Relaxed structures from a DFT study of In(NMe2)3 adsorbed on bare Cu(111)

They can include metastable forms and reference structures, such as a clean host or a free molecule. Learned potentials proposed many of the starting structures, and made any amorphous part.

A slab (C6Cu108H18InN3), relaxed in r2SCAN+rVV10 with the first 54 atoms held:
136
Lattice="13.0813 0 0 -6.5407 11.3288 0 0 0 30" pbc="T T F"
Cu 2.907 0 5
Cu 7.267 0 5
Cu 11.628 0 5
Cu 0.727 1.259 5
Cu 5.087 1.259 5
Cu 9.448 1.259 5
Cu -1.454 2.518 5
Cu 2.907 2.518 5
Cu 7.267 2.518 5
Cu 0.727 3.776 5
Cu 5.087 3.776 5
Cu 9.448 3.776 5
Cu -1.454 5.035 5
Cu 2.907 5.035 5
Cu 7.267 5.035 5
Cu -3.634 6.294 5
Cu 0.727 6.294 5
Cu 5.087 6.294 5
Cu -1.454 7.553 5
Cu 2.907 7.553 5
Cu 7.267 7.553 5
Cu -3.634 8.811 5
Cu 0.727 8.811 5
Cu 5.087 8.811 5
Cu -5.814 10.07 5
Cu -1.454 10.07 5
Cu 2.907 10.07 5
Cu 1.454 0 7.056
Cu 5.814 0 7.056
Cu 10.174 0 7.056
Cu -0.727 1.259 7.056
Cu 3.634 1.259 7.056
Cu 7.994 1.259 7.056
Cu 1.454 2.518 7.056
Cu 5.814 2.518 7.056
Cu 10.174 2.518 7.056
Cu -0.727 3.776 7.056
Cu 3.634 3.776 7.056
Cu 7.994 3.776 7.056
Cu -2.907 5.035 7.056
Cu 1.454 5.035 7.056
Cu 5.814 5.035 7.056
Cu -0.727 6.294 7.056
Cu 3.634 6.294 7.056
Cu 7.994 6.294 7.056
Cu -2.907 7.553 7.056
Cu 1.454 7.553 7.056
Cu 5.814 7.553 7.056
Cu -5.087 8.811 7.056
Cu -0.727 8.811 7.056
Cu 3.634 8.811 7.056
Cu -2.907 10.07 7.056
Cu 1.454 10.07 7.056
Cu 5.814 10.07 7.056
Cu 4.343 2.455 9.05
Cu 2.163 1.236 9.087
Cu 6.5 1.247 9.136
Cu 10.9 1.245 9.097
Cu -0.003 2.506 9.093
Cu 8.724 2.501 9.087
Cu 2.191 3.79 9.138
Cu 6.58 3.78 9.052
Cu 10.896 3.765 9.095
Cu -0.006 5.023 9.098
Cu 4.316 5.055 9.051
Cu -2.191 6.281 9.099
Cu 6.547 6.251 9.138
Cu -0.008 7.537 9.098
Cu 8.715 7.536 9.098
Cu 4.35 7.55 9.089
Cu -2.188 8.799 9.098
Cu 2.168 8.799 9.095
Cu 6.533 8.793 9.093
Cu -4.367 10.052 9.094
Cu -0.012 10.056 9.098
Cu 4.349 10.061 9.097
Cu 2.166 11.317 9.093
Cu 6.53 11.308 9.096
Cu 4.363 0.002 9.158
Cu 8.695 5.022 9.157
Cu 2.18 6.263 9.156
Cu 5.075 3.758 10.852
Cu 0.71 1.235 11.13
Cu 9.442 1.236 11.127
Cu 2.887 2.474 11.082
Cu 7.282 2.502 11.082
Cu 11.619 2.493 11.14
Cu 9.458 3.749 11.134
Cu 0.699 3.755 11.126
Cu -1.467 5.019 11.138
Cu 0.707 6.274 11.145
Cu 5.061 6.295 11.085
Cu 9.44 6.282 11.146
Cu -1.465 7.533 11.147
Cu 7.264 7.549 11.128
Cu 2.891 7.555 11.133
Cu -3.642 8.792 11.139
Cu 0.712 8.789 11.137
Cu 5.077 8.799 11.13
Cu -1.462 10.044 11.145
Cu 2.898 10.056 11.141
Cu 7.251 10.05 11.142
Cu -3.662 11.294 11.133
Cu 0.724 11.295 11.126
Cu 5.077 11.309 11.144
Cu 5.081 1.262 11.441
Cu 2.911 5.003 11.439
Cu 7.236 5.01 11.442
In 5.079 3.76 13.295
N 5.094 1.558 13.552
N 3.163 4.846 13.55
N 6.98 4.871 13.553
H 2.999 1.331 13.73
H 7.195 1.362 13.696
H 1.946 3.124 13.7
H 8.227 3.171 13.72
H 4.014 6.775 13.724
H 6.096 6.786 13.709
H 1.136 4.639 14.092
H 9.007 4.704 14.107
H 2.296 6.686 14.105
H 7.813 6.729 14.101
H -2.605 11.218 14.114
H -0.254 11.234 14.092
C 3.916 0.983 14.208
C 6.291 0.999 14.188
C 2.082 4.09 14.189
C 8.07 4.138 14.203
C 3.253 6.156 14.203
C 6.865 6.184 14.197
H 3.879 1.23 15.279
H 6.343 1.245 15.258
H 2.269 3.925 15.261
H 7.88 3.977 15.274
H 3.483 6.07 15.275
H 6.628 6.099 15.267

A slab (C6Cu108H18InN3), relaxed in r2SCAN+rVV10 with the first 54 atoms held:
136
Lattice="13.0813 0 0 -6.5407 11.3288 0 0 0 30" pbc="T T F"
Cu 2.907 0 5
Cu 7.267 0 5
Cu 11.628 0 5
Cu 0.727 1.259 5
Cu 5.087 1.259 5
Cu 9.448 1.259 5
Cu -1.454 2.518 5
Cu 2.907 2.518 5
Cu 7.267 2.518 5
Cu 0.727 3.776 5
Cu 5.087 3.776 5
Cu 9.448 3.776 5
Cu -1.454 5.035 5
Cu 2.907 5.035 5
Cu 7.267 5.035 5
Cu -3.634 6.294 5
Cu 0.727 6.294 5
Cu 5.087 6.294 5
Cu -1.454 7.553 5
Cu 2.907 7.553 5
Cu 7.267 7.553 5
Cu -3.634 8.811 5
Cu 0.727 8.811 5
Cu 5.087 8.811 5
Cu -5.814 10.07 5
Cu -1.454 10.07 5
Cu 2.907 10.07 5
Cu 1.454 0 7.056
Cu 5.814 0 7.056
Cu 10.174 0 7.056
Cu -0.727 1.259 7.056
Cu 3.634 1.259 7.056
Cu 7.994 1.259 7.056
Cu 1.454 2.518 7.056
Cu 5.814 2.518 7.056
Cu 10.174 2.518 7.056
Cu -0.727 3.776 7.056
Cu 3.634 3.776 7.056
Cu 7.994 3.776 7.056
Cu -2.907 5.035 7.056
Cu 1.454 5.035 7.056
Cu 5.814 5.035 7.056
Cu -0.727 6.294 7.056
Cu 3.634 6.294 7.056
Cu 7.994 6.294 7.056
Cu -2.907 7.553 7.056
Cu 1.454 7.553 7.056
Cu 5.814 7.553 7.056
Cu -5.087 8.811 7.056
Cu -0.727 8.811 7.056
Cu 3.634 8.811 7.056
Cu -2.907 10.07 7.056
Cu 1.454 10.07 7.056
Cu 5.814 10.07 7.056
Cu -0.013 5.013 9.04
Cu 10.892 1.244 9.105
Cu 2.17 1.25 9.097
Cu 6.529 1.251 9.098
Cu -0.012 2.494 9.083
Cu 4.351 2.508 9.1
Cu 8.706 2.502 9.098
Cu 2.18 3.788 9.144
Cu 6.527 3.768 9.099
Cu 10.888 3.755 9.086
Cu 8.719 5.022 9.097
Cu -2.168 6.298 9.147
Cu 2.197 6.27 9.097
Cu 6.534 6.277 9.097
Cu 4.366 7.539 9.094
Cu 8.718 7.539 9.1
Cu -0.029 7.555 9.096
Cu 2.173 8.799 9.085
Cu 6.54 8.797 9.097
Cu -4.361 10.054 9.099
Cu -0.014 10.069 9.093
Cu 4.355 10.056 9.096
Cu -2.192 11.314 9.097
Cu 2.171 11.317 9.096
Cu 6.535 11.307 9.098
Cu 4.322 5.023 9.156
Cu -2.171 8.772 9.155
Cu 0.715 6.276 10.985
Cu 0.716 1.229 11.134
Cu 5.074 1.243 11.14
Cu 9.431 1.241 11.14
Cu 2.894 2.486 11.128
Cu 7.251 2.502 11.142
Cu 0.671 3.724 11.096
Cu 5.074 3.754 11.142
Cu 9.428 3.753 11.133
Cu -1.466 4.959 11.106
Cu 7.252 5.014 11.14
Cu 5.092 6.286 11.136
Cu 9.428 6.266 11.127
Cu 7.262 7.532 11.14
Cu 2.911 7.569 11.097
Cu -3.646 8.788 11.143
Cu 0.739 8.824 11.097
Cu 5.088 8.8 11.135
Cu 7.263 10.048 11.141
Cu -1.462 10.07 11.137
Cu 2.906 10.069 11.136
Cu -3.644 11.304 11.14
Cu 0.716 11.324 11.136
Cu 5.08 11.305 11.14
Cu 11.603 2.474 11.159
Cu 2.872 5.044 11.416
Cu -1.429 7.531 11.412
In 0.127 5.179 13.293
N 2.407 5.239 13.409
N -1.017 7.197 13.382
H 2.643 7.34 13.524
H 0.642 8.502 13.535
H 2.409 3.149 13.745
H -2.783 6.072 13.698
C 2.975 6.433 14.041
H 4.073 6.416 14.004
H 11.332 2.851 14.059
H 3.953 3.956 14.092
C -2.251 6.924 14.134
H -2.926 7.789 14.111
C -0.297 8.281 14.056
H -0.889 9.206 14.073
C 2.861 4.057 14.155
C -1.577 3.315 15.037
N -0.395 4.139 15.01
H 2.678 6.51 15.097
H -0.061 8.015 15.097
H 2.582 4.121 15.215
H -2.031 6.69 15.185
H 10.587 3.869 15.308
H 11.618 2.505 15.773
H 0.757 5.388 16.246
C -0.128 4.745 16.291
H -0.964 5.356 16.676
H 0.068 3.973 17.052

A slab (C6Cu108H18InN3), relaxed in r2SCAN+rVV10 with the first 54 atoms held:
136
Lattice="13.0813 0 0 -6.5407 11.3288 0 0 0 30" pbc="T T F"
Cu 2.907 0 5
Cu 7.267 0 5
Cu 11.628 0 5
Cu 0.727 1.259 5
Cu 5.087 1.259 5
Cu 9.448 1.259 5
Cu -1.454 2.518 5
Cu 2.907 2.518 5
Cu 7.267 2.518 5
Cu 0.727 3.776 5
Cu 5.087 3.776 5
Cu 9.448 3.776 5
Cu -1.454 5.035 5
Cu 2.907 5.035 5
Cu 7.267 5.035 5
Cu -3.634 6.294 5
Cu 0.727 6.294 5
Cu 5.087 6.294 5
Cu -1.454 7.553 5
Cu 2.907 7.553 5
Cu 7.267 7.553 5
Cu -3.634 8.811 5
Cu 0.727 8.811 5
Cu 5.087 8.811 5
Cu -5.814 10.07 5
Cu -1.454 10.07 5
Cu 2.907 10.07 5
Cu 1.454 0 7.056
Cu 5.814 0 7.056
Cu 10.174 0 7.056
Cu -0.727 1.259 7.056
Cu 3.634 1.259 7.056
Cu 7.994 1.259 7.056
Cu 1.454 2.518 7.056
Cu 5.814 2.518 7.056
Cu 10.174 2.518 7.056
Cu -0.727 3.776 7.056
Cu 3.634 3.776 7.056
Cu 7.994 3.776 7.056
Cu -2.907 5.035 7.056
Cu 1.454 5.035 7.056
Cu 5.814 5.035 7.056
Cu -0.727 6.294 7.056
Cu 3.634 6.294 7.056
Cu 7.994 6.294 7.056
Cu -2.907 7.553 7.056
Cu 1.454 7.553 7.056
Cu 5.814 7.553 7.056
Cu -5.087 8.811 7.056
Cu -0.727 8.811 7.056
Cu 3.634 8.811 7.056
Cu -2.907 10.07 7.056
Cu 1.454 10.07 7.056
Cu 5.814 10.07 7.056
Cu 10.889 1.238 9.1
Cu 2.167 1.255 9.101
Cu 6.53 1.259 9.093
Cu -0.011 2.491 9.093
Cu 4.348 2.511 9.099
Cu 8.708 2.495 9.102
Cu 6.527 3.772 9.101
Cu 10.883 3.753 9.093
Cu -0.022 4.996 9.064
Cu 8.725 5.021 9.101
Cu 2.185 6.258 9.05
Cu 6.547 6.277 9.093
Cu -0.033 7.538 9.05
Cu 4.381 7.539 9.065
Cu 8.722 7.538 9.099
Cu 2.187 8.823 9.054
Cu 6.546 8.802 9.093
Cu -4.358 10.056 9.101
Cu -0.022 10.082 9.065
Cu -2.198 11.325 9.093
Cu 6.527 11.307 9.102
Cu 2.183 3.793 9.159
Cu 4.321 5.027 9.157
Cu -2.167 6.304 9.159
Cu -2.167 8.773 9.158
Cu 4.322 10.05 9.158
Cu 2.182 11.286 9.158
Cu 0.7 6.247 10.972
Cu 2.929 7.534 10.973
Cu 0.698 8.821 10.972
Cu 7.229 0.003 11.121
Cu 0.712 1.234 11.143
Cu 9.435 1.234 11.149
Cu 5.065 1.259 11.143
Cu 2.893 2.504 11.147
Cu 7.253 2.506 11.141
Cu 11.606 2.48 11.144
Cu 0.69 3.736 11.123
Cu 5.072 3.762 11.147
Cu 9.434 3.751 11.143
Cu -1.47 4.982 11.123
Cu 7.264 5.015 11.14
Cu 5.109 6.286 11.122
Cu 9.443 6.274 11.147
Cu 7.278 7.534 11.143
Cu -3.638 8.791 11.147
Cu 5.109 8.78 11.122
Cu -1.472 10.084 11.122
Cu 7.264 10.052 11.141
Cu -3.649 11.316 11.14
Cu 5.072 11.306 11.149
Cu 2.873 5.06 11.47
Cu -1.415 7.534 11.47
Cu 2.871 10.011 11.469
In 1.442 7.534 13.157
N 2.572 5.599 13.512
N -0.799 7.527 13.512
N 2.555 9.48 13.509
H 0.858 4.377 13.707
H -0.978 5.428 13.687
H 4.48 6.495 13.68
H 4.472 8.609 13.699
H -0.999 9.624 13.701
H 0.827 10.686 13.675
H 8.863 0.136 14.194
H 2.368 3.615 14.208
C 1.809 4.56 14.212
H 4.409 4.809 14.196
C 3.86 5.759 14.198
H -2.402 6.334 14.198
C -1.305 6.335 14.201
H -2.415 8.699 14.205
C -1.317 8.71 14.209
C 3.837 9.339 14.207
H 4.374 10.296 14.205
C 1.773 10.515 14.194
H 3.734 6.074 15.244
H -0.97 6.29 15.248
H 1.561 10.248 15.24
H 1.61 4.829 15.259
H -0.984 8.751 15.256
H 3.706 9.028 15.254

A slab (C6Cu108H18InN3), relaxed in r2SCAN+rVV10 with the first 54 atoms held:
136
Lattice="13.0813 0 0 -6.5407 11.3288 0 0 0 30" pbc="T T F"
Cu 2.907 0 5
Cu 7.267 0 5
Cu 11.628 0 5
Cu 0.727 1.259 5
Cu 5.087 1.259 5
Cu 9.448 1.259 5
Cu -1.454 2.518 5
Cu 2.907 2.518 5
Cu 7.267 2.518 5
Cu 0.727 3.776 5
Cu 5.087 3.776 5
Cu 9.448 3.776 5
Cu -1.454 5.035 5
Cu 2.907 5.035 5
Cu 7.267 5.035 5
Cu -3.634 6.294 5
Cu 0.727 6.294 5
Cu 5.087 6.294 5
Cu -1.454 7.553 5
Cu 2.907 7.553 5
Cu 7.267 7.553 5
Cu -3.634 8.811 5
Cu 0.727 8.811 5
Cu 5.087 8.811 5
Cu -5.814 10.07 5
Cu -1.454 10.07 5
Cu 2.907 10.07 5
Cu 1.454 0 7.056
Cu 5.814 0 7.056
Cu 10.174 0 7.056
Cu -0.727 1.259 7.056
Cu 3.634 1.259 7.056
Cu 7.994 1.259 7.056
Cu 1.454 2.518 7.056
Cu 5.814 2.518 7.056
Cu 10.174 2.518 7.056
Cu -0.727 3.776 7.056
Cu 3.634 3.776 7.056
Cu 7.994 3.776 7.056
Cu -2.907 5.035 7.056
Cu 1.454 5.035 7.056
Cu 5.814 5.035 7.056
Cu -0.727 6.294 7.056
Cu 3.634 6.294 7.056
Cu 7.994 6.294 7.056
Cu -2.907 7.553 7.056
Cu 1.454 7.553 7.056
Cu 5.814 7.553 7.056
Cu -5.087 8.811 7.056
Cu -0.727 8.811 7.056
Cu 3.634 8.811 7.056
Cu -2.907 10.07 7.056
Cu 1.454 10.07 7.056
Cu 5.814 10.07 7.056
Cu 2.174 1.248 9.097
Cu 6.536 1.247 9.107
Cu 10.891 1.242 9.096
Cu -0.002 2.51 9.103
Cu 4.354 2.503 9.098
Cu 8.715 2.508 9.121
Cu 2.17 3.765 9.106
Cu 6.535 3.757 9.103
Cu 10.898 3.764 9.08
Cu -0.012 5.02 9.12
Cu 4.353 5.023 9.097
Cu 8.712 5.019 9.08
Cu -2.19 6.283 9.082
Cu 2.172 6.28 9.105
Cu 6.531 6.286 9.096
Cu -0.004 7.538 9.098
Cu 4.353 7.541 9.101
Cu 8.716 7.535 9.121
Cu -2.195 8.798 9.105
Cu 2.174 8.797 9.101
Cu 6.534 8.798 9.104
Cu -4.368 10.053 9.107
Cu -0.007 10.055 9.097
Cu 4.352 10.056 9.101
Cu -2.189 11.315 9.098
Cu 2.173 11.316 9.105
Cu 6.532 11.315 9.097
Cu 0.719 1.231 11.127
Cu 5.071 1.238 11.136
Cu 2.899 2.495 11.138
Cu 11.611 2.49 11.109
Cu 5.067 3.76 11.129
Cu 9.455 3.769 11.131
Cu -1.483 5.026 11.137
Cu 2.901 5.021 11.143
Cu 7.253 5.027 11.11
Cu 5.073 6.275 11.14
Cu 9.438 6.253 11.137
Cu -1.453 7.53 11.115
Cu 2.899 7.536 11.144
Cu 0.718 8.793 11.142
Cu 5.073 8.791 11.143
Cu 2.898 10.046 11.142
Cu -1.459 10.056 11.129
Cu 7.25 10.052 11.143
Cu -3.644 11.315 11.138
Cu 0.717 11.302 11.139
Cu 5.079 11.306 11.14
Cu 9.442 1.228 11.156
Cu 7.252 2.489 11.165
Cu 0.727 3.759 11.164
Cu 0.723 6.283 11.155
Cu 7.245 7.535 11.155
Cu -3.652 8.8 11.166
H 7.455 2.665 13.098
H 0.472 3.864 13.104
H -3.586 8.508 13.107
In 10.161 5.002 13.537
H 9.687 1.595 13.625
H 0.249 6.32 13.714
H 7.456 7.133 13.674
H -0.69 2.728 13.849
H 7.081 4.221 13.897
H -2.039 8.046 13.873
C 7.602 3.277 14.064
C -0.143 3.651 14.053
C -3.114 8.076 14.062
N 8.965 3.443 14.392
N -0.984 4.73 14.408
N -3.653 6.815 14.407
C 9.607 2.173 14.583
C -0.218 5.922 14.65
C 8.01 6.905 14.62
H 7.061 2.685 14.816
H 0.63 3.461 14.811
H -3.333 8.843 14.819
H 10.613 2.296 14.984
H 7.613 5.973 15.026
H -0.841 6.708 15.078
H 9.031 1.538 15.268
H 0.613 5.721 15.339
H 7.768 7.719 15.316

A slab (C6Cu108H18InN3), relaxed in rev-vdW-DF2 with the first 54 atoms held:
136
Lattice="13.2553 0 0 -6.6277 11.4794 0 0 0 30.399" pbc="T T F"
Cu 2.946 0 5.066
Cu 7.364 0 5.066
Cu 11.783 0 5.066
Cu 0.737 1.276 5.066
Cu 5.155 1.276 5.066
Cu 9.574 1.276 5.066
Cu -1.473 2.551 5.066
Cu 2.946 2.551 5.066
Cu 7.364 2.551 5.066
Cu 0.737 3.826 5.066
Cu 5.155 3.826 5.066
Cu 9.574 3.826 5.066
Cu -1.473 5.102 5.066
Cu 2.946 5.102 5.066
Cu 7.364 5.102 5.066
Cu -3.682 6.378 5.066
Cu 0.737 6.378 5.066
Cu 5.155 6.378 5.066
Cu -1.473 7.654 5.066
Cu 2.946 7.654 5.066
Cu 7.364 7.654 5.066
Cu -3.682 8.928 5.066
Cu 0.737 8.928 5.066
Cu 5.155 8.928 5.066
Cu -5.891 10.204 5.066
Cu -1.473 10.204 5.066
Cu 2.946 10.204 5.066
Cu 1.473 0 7.15
Cu 5.891 0 7.15
Cu 10.309 0 7.15
Cu -0.737 1.276 7.15
Cu 3.682 1.276 7.15
Cu 8.1 1.276 7.15
Cu 1.473 2.551 7.15
Cu 5.891 2.551 7.15
Cu 10.309 2.551 7.15
Cu -0.737 3.826 7.15
Cu 3.682 3.826 7.15
Cu 8.1 3.826 7.15
Cu -2.946 5.102 7.15
Cu 1.473 5.102 7.15
Cu 5.891 5.102 7.15
Cu -0.737 6.378 7.15
Cu 3.682 6.378 7.15
Cu 8.1 6.378 7.15
Cu -2.946 7.654 7.15
Cu 1.473 7.654 7.15
Cu 5.891 7.654 7.15
Cu -5.155 8.928 7.15
Cu -0.737 8.928 7.15
Cu 3.682 8.928 7.15
Cu -2.946 10.204 7.15
Cu 1.473 10.204 7.15
Cu 5.891 10.204 7.15
Cu 2.19 1.25 9.206
Cu 11.041 1.257 9.216
Cu -0.006 2.534 9.211
Cu 4.399 2.486 9.171
Cu 8.835 2.53 9.206
Cu 6.663 3.827 9.175
Cu 11.039 3.812 9.213
Cu -0.008 5.086 9.217
Cu 4.373 5.115 9.173
Cu -2.222 6.359 9.218
Cu -0.009 7.633 9.218
Cu 4.406 7.645 9.207
Cu 8.828 7.632 9.217
Cu -2.219 8.913 9.218
Cu 2.194 8.911 9.213
Cu 6.617 8.906 9.212
Cu -4.427 10.181 9.213
Cu -0.015 10.185 9.216
Cu 4.405 10.19 9.217
Cu 2.194 11.464 9.211
Cu 6.615 11.456 9.216
Cu 4.42 0 9.279
Cu 6.583 1.26 9.255
Cu 2.219 3.838 9.258
Cu 8.806 5.085 9.276
Cu 2.207 6.34 9.275
Cu 6.632 6.329 9.257
Cu 5.139 3.801 11.008
Cu 2.923 2.502 11.229
Cu 7.372 2.528 11.23
Cu 5.125 6.368 11.231
Cu 0.717 1.245 11.28
Cu 9.562 1.246 11.278
Cu 11.769 2.519 11.29
Cu 0.706 3.798 11.27
Cu 9.578 3.793 11.278
Cu -1.49 5.078 11.288
Cu 0.714 6.349 11.294
Cu 9.561 6.357 11.295
Cu -1.488 7.625 11.295
Cu 2.925 7.646 11.278
Cu 7.356 7.641 11.273
Cu -3.695 8.902 11.29
Cu 0.718 8.899 11.288
Cu 5.14 8.906 11.28
Cu -1.485 10.171 11.294
Cu 2.932 10.182 11.29
Cu 7.343 10.177 11.292
Cu -3.713 11.438 11.278
Cu 0.729 11.439 11.27
Cu 5.14 11.452 11.293
Cu 5.146 1.267 11.621
Cu 2.942 5.063 11.619
Cu 7.331 5.072 11.621
In 5.143 3.8 13.48
N 5.158 1.569 13.743
N 3.201 4.903 13.742
N 7.069 4.927 13.744
H 3.052 1.35 13.923
H 7.269 1.392 13.896
H 1.996 3.161 13.899
H 8.311 3.212 13.915
H 4.067 6.834 13.92
H 6.164 6.842 13.904
H 1.172 4.68 14.311
H 9.1 4.751 14.322
H 2.339 6.748 14.325
H 7.892 6.795 14.314
H -2.635 11.378 14.329
H -0.264 11.4 14.307
C 3.975 1.002 14.409
C 6.36 1.023 14.391
C 2.131 4.134 14.393
C 8.153 4.184 14.404
C 3.303 6.211 14.406
C 6.94 6.238 14.396
H 3.938 1.264 15.485
H 6.405 1.282 15.467
H 2.334 3.967 15.469
H 7.948 4.019 15.48
H 3.547 6.112 15.482
H 6.694 6.143 15.473

A slab (C6Cu108H18InN3), relaxed in vdW-DF2 with the first 54 atoms held:
136
Lattice="13.7917 0 0 -6.8958 11.9439 0 0 0 31.629" pbc="T T F"
Cu 3.065 0 5.271
Cu 7.662 0 5.271
Cu 12.259 0 5.271
Cu 0.766 1.327 5.271
Cu 5.363 1.327 5.271
Cu 9.961 1.327 5.271
Cu -1.533 2.655 5.271
Cu 3.065 2.655 5.271
Cu 7.662 2.655 5.271
Cu 0.767 3.981 5.271
Cu 5.363 3.981 5.271
Cu 9.961 3.981 5.271
Cu -1.533 5.308 5.271
Cu 3.065 5.308 5.271
Cu 7.662 5.308 5.271
Cu -3.831 6.636 5.271
Cu 0.766 6.636 5.271
Cu 5.363 6.636 5.271
Cu -1.533 7.963 5.271
Cu 3.065 7.963 5.271
Cu 7.662 7.963 5.271
Cu -3.831 9.289 5.271
Cu 0.767 9.289 5.271
Cu 5.363 9.289 5.271
Cu -6.13 10.617 5.271
Cu -1.533 10.617 5.271
Cu 3.065 10.617 5.271
Cu 1.533 0 7.439
Cu 6.13 0 7.439
Cu 10.726 0 7.439
Cu -0.766 1.327 7.439
Cu 3.831 1.327 7.439
Cu 8.428 1.327 7.439
Cu 1.533 2.655 7.439
Cu 6.13 2.655 7.439
Cu 10.726 2.655 7.439
Cu -0.766 3.981 7.439
Cu 3.831 3.981 7.439
Cu 8.428 3.981 7.439
Cu -3.065 5.308 7.439
Cu 1.533 5.308 7.439
Cu 6.13 5.308 7.439
Cu -0.767 6.636 7.439
Cu 3.831 6.636 7.439
Cu 8.428 6.636 7.439
Cu -3.065 7.963 7.439
Cu 1.533 7.963 7.439
Cu 6.13 7.963 7.439
Cu -5.363 9.289 7.439
Cu -0.767 9.289 7.439
Cu 3.831 9.289 7.439
Cu -3.065 10.617 7.439
Cu 1.533 10.617 7.439
Cu 6.13 10.617 7.439
Cu 4.576 2.59 9.548
Cu 4.553 5.304 9.55
Cu 2.278 1.294 9.573
Cu 6.838 1.3 9.626
Cu 11.481 1.3 9.585
Cu -0.011 2.628 9.579
Cu 9.184 2.626 9.574
Cu 2.306 3.991 9.633
Cu 6.915 3.97 9.554
Cu 11.482 3.96 9.58
Cu -0.011 5.284 9.586
Cu -2.318 6.606 9.587
Cu 6.9 6.57 9.631
Cu -0.013 7.933 9.587
Cu 4.579 7.942 9.575
Cu 9.181 7.929 9.588
Cu -2.316 9.265 9.587
Cu 2.276 9.262 9.58
Cu 6.88 9.256 9.581
Cu -4.61 10.583 9.58
Cu -0.023 10.589 9.585
Cu 4.578 10.591 9.586
Cu 2.277 11.92 9.58
Cu 6.879 11.911 9.587
Cu 4.598 0.001 9.663
Cu 9.148 5.28 9.655
Cu 2.296 6.581 9.653
Cu 5.339 3.943 11.496
Cu 0.737 1.283 11.74
Cu 9.941 1.282 11.739
Cu 3.026 2.593 11.673
Cu 7.665 2.608 11.675
Cu 12.24 2.607 11.749
Cu 0.726 3.942 11.728
Cu 9.965 3.931 11.731
Cu 5.329 6.619 11.676
Cu 3.033 7.948 11.731
Cu 7.648 7.934 11.732
Cu 5.34 9.255 11.742
Cu 3.042 10.583 11.749
Cu -3.877 11.883 11.733
Cu 0.748 11.887 11.727
Cu -1.556 5.269 11.75
Cu 0.733 6.596 11.756
Cu 9.945 6.601 11.757
Cu -1.555 7.92 11.752
Cu -3.853 9.247 11.751
Cu 0.739 9.247 11.75
Cu -1.554 10.563 11.756
Cu 7.63 10.575 11.753
Cu 5.339 11.902 11.753
Cu 5.336 1.258 12.197
Cu 3.016 5.287 12.2
Cu 7.666 5.279 12.2
In 5.339 3.937 14.064
N 5.3 1.628 14.372
N 3.359 5.127 14.372
N 7.36 5.055 14.372
H 3.179 1.511 14.533
H 8.522 3.277 14.531
H 4.319 7.021 14.539
H 7.404 1.393 14.604
H 2.105 3.42 14.604
H 6.51 6.994 14.609
H 4.028 0.024 14.97
C 4.065 1.12 15.032
C 8.417 4.24 15.032
H 9.384 4.755 14.971
H 1.337 4.956 15.023
C 3.537 6.447 15.037
H 8.225 6.89 15.024
H 2.608 7.028 14.979
H -0.44 11.903 15.017
C 6.48 1.055 15.074
C 2.275 4.388 15.076
C 7.264 6.362 15.078
H 6.498 1.336 16.137
H 4.027 1.399 16.095
H 8.194 4.066 16.094
H 2.512 4.229 16.138
H 7.01 6.235 16.14
H 3.799 6.336 16.099

The free adsorbate (C6H18InN3), relaxed in rev-vdW-DF2:
28
C6H18InN3
In 0.004 0.058 0.066
C -2.998 -0.503 0.043
N -1.728 -0.897 0.622
C -1.885 -1.462 1.948
H -3.672 -1.381 -0.026
H -3.536 0.266 0.639
H -2.862 -0.113 -0.976
H -0.914 -1.757 2.371
H -2.522 -2.368 1.906
H -2.368 -0.765 2.667
C 1.815 -2.165 1.118
N 1.787 -0.912 0.388
C 3.032 -0.18 0.512
H 2.639 -2.805 0.741
H 1.985 -2.037 2.209
H 0.878 -2.722 0.98
H 3.871 -0.779 0.104
H 3.294 0.062 1.565
H 2.995 0.765 -0.048
C 1.109 1.788 -2.195
N -0.091 1.421 -1.468
C -1.077 2.484 -1.472
H 0.856 2.029 -3.247
H 1.624 2.68 -1.778
H 1.828 0.956 -2.213
H -0.703 3.431 -1.026
H -1.382 2.72 -2.512
H -1.981 2.19 -0.92

The free adsorbate (C6H18InN3), relaxed in vdW-DF2:
28
C6H18InN3
In 0.011 0.117 0.134
C -3.028 -0.512 0.049
N -1.748 -0.941 0.63
C -1.92 -1.497 1.978
H -3.71 -1.372 -0.014
H -3.542 0.263 0.643
H -2.88 -0.129 -0.961
H -0.96 -1.81 2.392
H -2.574 -2.381 1.935
H -2.381 -0.789 2.687
C 1.838 -2.184 1.134
N 1.829 -0.931 0.367
C 3.094 -0.197 0.508
H 2.655 -2.828 0.778
H 1.992 -2.037 2.216
H 0.901 -2.726 0.991
H 3.923 -0.81 0.127
H 3.335 0.06 1.552
H 3.068 0.729 -0.07
C 1.117 1.82 -2.214
N -0.114 1.436 -1.51
C -1.104 2.522 -1.513
H 0.881 2.072 -3.258
H 1.618 2.699 -1.776
H 1.825 0.99 -2.224
H -0.735 3.45 -1.047
H -1.381 2.768 -2.548
H -2.011 2.218 -0.986
